Relaxed structures: F-43m InP(111)B on P63mc CdSe(10-10)

4 cells of InP(111)B on 2 of CdSe(10-10), with [10-1] along [1-21-3]; the film is strained by +4.0% and −2.2% in the plane and −0.5% along its normal. The learned potential PET-MAD placed the film on the substrate, for up to three pairs of terminations. DFT then relaxed up to 6 Å on each side of the interface, with the rest of the substrate held and the rest of the film rigid, and the same atoms of each slab alone.

The strained slab of F-43m InP(111)B alone (28 In and 28 P atoms), relaxed in r2SCAN+rVV10:
56
Lattice="4.3285 7.0487 0 -4.3285 7.0487 0 0 0 35.84" pbc="T T F"
In 2.177 7.468 7.069
P -2.149 9.807 8.074
P 0.158 6.361 8.321
P -0.13 13.409 8.318
P 2.179 9.707 8.375
In -2.151 5.2 8.822
In 0.173 1.722 9.232
In -0.143 8.772 9.233
In 2.179 4.964 9.263
P -2.144 5.236 11.516
P 0.022 1.702 11.761
P 2.184 5.221 11.776
P 0.018 8.751 11.761
In 0.02 4.113 12.525
In -2.144 7.638 12.525
In 2.185 7.638 12.525
In 0.02 11.162 12.525
P 0.02 4.065 15.076
P -2.144 7.589 15.076
P 2.184 7.589 15.076
P 0.02 11.113 15.076
In 0.02 6.463 15.907
In -2.144 9.987 15.907
In 2.185 9.987 15.907
In 0.02 13.511 15.907
P 0.02 6.414 18.457
P -2.144 9.939 18.457
P 2.184 9.938 18.457
P 0.02 13.463 18.457
In 0.02 1.764 19.288
In -2.144 5.288 19.288
In 2.185 5.288 19.288
In 0.02 8.812 19.288
P 0.02 1.715 21.838
P -2.144 5.239 21.838
P 2.184 5.239 21.838
P 0.02 8.764 21.838
In 0.02 4.113 22.669
In -2.144 7.638 22.669
In 2.185 7.638 22.669
In 0.02 11.162 22.669
P 0.026 4.165 25.211
P -2.141 7.69 25.226
P 2.186 7.672 25.214
P 0.02 11.213 25.211
In 2.187 10.085 25.994
In 0.037 6.559 26.078
In -2.141 10.113 26.069
In 0.01 13.607 26.078
P 2.187 10.128 28.603
P -2.137 10.486 28.649
P 0.215 6.476 28.674
P -0.16 13.526 28.674
In 0.197 1.9 28.773
In -2.138 5.65 28.764
In -0.149 8.945 28.775

The interface (24 Cd, 28 In, 28 P and 24 Se atoms), relaxed in r2SCAN+rVV10:
104
Lattice="4.3285 7.0487 0 -4.3285 7.0487 0 0 0 60.48" pbc="T T F"
Se -2.165 4.154 7.653
Se 2.163 4.154 7.653
Cd -2.161 6.536 8.49
Cd 2.167 6.535 8.49
Cd 0 3.524 9.001
Cd 0 10.572 9.001
Se 0.001 0.805 9.121
Se 0.001 7.853 9.121
Se -0.001 4.354 11.555
Cd 0.001 7.003 11.64
Se -0.001 11.402 11.555
Cd 0.001 14.052 11.64
Se -2.164 7.919 12.833
Se 2.164 7.919 12.833
Cd -2.164 10.571 12.833
Cd 2.164 10.571 12.833
Se -2.164 4.394 15.332
Se 2.164 4.394 15.332
Cd -2.164 7.047 15.332
Cd 2.164 7.047 15.332
Se 0 0.87 16.581
Cd 0 3.523 16.581
Se 0 7.919 16.581
Cd 0 10.571 16.581
Se 0 4.394 19.08
Cd 0 7.047 19.08
Se 0 11.443 19.08
Cd 0 14.096 19.08
Se -2.164 7.919 20.33
Se 2.164 7.919 20.33
Cd -2.164 10.571 20.33
Cd 2.164 10.571 20.33
Se -2.164 4.394 22.829
Se 2.164 4.394 22.829
Cd -2.164 7.047 22.829
Cd 2.164 7.047 22.829
Cd -0.002 3.422 23.994
Cd -0.008 10.568 24.028
Se -0.017 7.924 24.065
Se -0.023 0.792 24.21
Se 0.308 4.365 26.424
Cd -0.279 6.951 26.504
Se 0.198 11.477 26.47
Cd 4.288 7.036 26.817
Cd -1.901 3.678 27.667
Se 1.859 8.017 27.79
Cd -1.884 10.585 27.852
Se -2.182 7.846 28.094
P 1.191 7.853 30.022
P -1.438 4.191 30.073
P -1.493 11.37 30.202
In -1.073 6.638 30.497
In 3.474 6.904 30.883
In 0.68 10.257 30.907
In 0.681 2.959 30.958
P -1.364 6.761 33.142
P 2.971 6.666 33.401
P 0.792 10.199 33.436
P 0.751 3.154 33.479
In 0.756 5.608 34.159
In 2.937 9.048 34.236
In -1.382 9.094 34.205
In 0.835 12.64 34.18
P 0.79 5.633 36.75
P -1.374 9.158 36.75
P 2.954 9.158 36.75
P 0.79 12.682 36.75
In -1.374 4.507 37.581
In -3.538 8.031 37.581
In 0.79 8.031 37.581
In -1.374 11.556 37.581
P -1.374 4.459 40.131
P -3.539 7.983 40.131
P 0.79 7.983 40.131
P -1.374 11.507 40.131
In 0.79 3.332 40.962
In -1.374 6.857 40.962
In 2.954 6.857 40.962
In 0.79 10.381 40.962
P 0.79 3.284 43.512
P -1.374 6.808 43.512
P 2.954 6.808 43.512
P 0.79 10.333 43.512
In 0.79 5.682 44.343
In -1.374 9.206 44.343
In 2.954 9.206 44.343
In 0.79 12.731 44.343
P 0.79 5.633 46.894
P -1.374 9.158 46.894
P 2.954 9.158 46.894
P 0.79 12.682 46.894
In -1.37 4.534 47.625
In -3.541 8.028 47.625
In 0.785 8.042 47.636
In -1.377 11.557 47.983
P -1.373 4.564 50.142
P -3.546 8.055 50.142
P 0.809 8.089 50.171
In -1.369 6.988 50.433
P -1.386 11.606 50.744
In 0.543 3.294 51.284
In 2.952 7.157 51.323
In 1.026 10.378 51.291
P -1.37 2.268 52.846

The strained slab of F-43m InP(111)B alone (28 In and 28 P atoms), relaxed in r2SCAN+rVV10:
56
Lattice="4.3285 7.0487 0 -4.3285 7.0487 0 0 0 38.4" pbc="T T F"
P -1.417 4.197 7.697
P 0.785 7.874 7.651
P -1.34 11.248 7.698
In 0.786 3.558 8.755
In -0.909 6.407 8.755
In 2.481 6.409 8.755
In 0.785 10.181 8.753
P 0.79 3.104 11.276
P -1.4 6.701 11.252
P 2.979 6.701 11.251
P 0.789 10.207 11.307
In 0.79 5.551 12.093
In -1.35 9.095 12.103
In 2.93 9.095 12.103
In 0.79 12.596 12.097
P 0.797 5.605 14.653
P -1.367 9.13 14.653
P 2.961 9.13 14.653
P 0.797 12.654 14.653
In -1.367 4.479 15.484
In -3.531 8.003 15.484
In 0.797 8.003 15.484
In -1.367 11.528 15.484
P -1.367 4.43 18.034
P -3.532 7.955 18.034
P 0.797 7.955 18.034
P -1.367 11.479 18.034
In 0.797 3.304 18.865
In -1.367 6.829 18.865
In 2.961 6.829 18.865
In 0.797 10.353 18.865
P 0.797 3.256 21.416
P -1.367 6.78 21.416
P 2.961 6.78 21.416
P 0.797 10.304 21.416
In 0.797 5.654 22.247
In -1.367 9.178 22.247
In 2.961 9.178 22.247
In 0.797 12.702 22.247
P 0.797 5.605 24.797
P -1.367 9.13 24.797
P 2.961 9.13 24.797
P 0.797 12.654 24.797
In -1.363 4.506 25.528
In -3.534 7.999 25.528
In 0.792 8.014 25.54
In -1.37 11.528 25.886
P -1.366 4.535 28.045
P -3.539 8.027 28.045
P 0.816 8.061 28.074
In -1.362 6.96 28.336
P -1.379 11.577 28.647
In 0.55 3.266 29.187
In 2.958 7.129 29.226
In 1.033 10.35 29.194
P -1.363 2.24 30.749
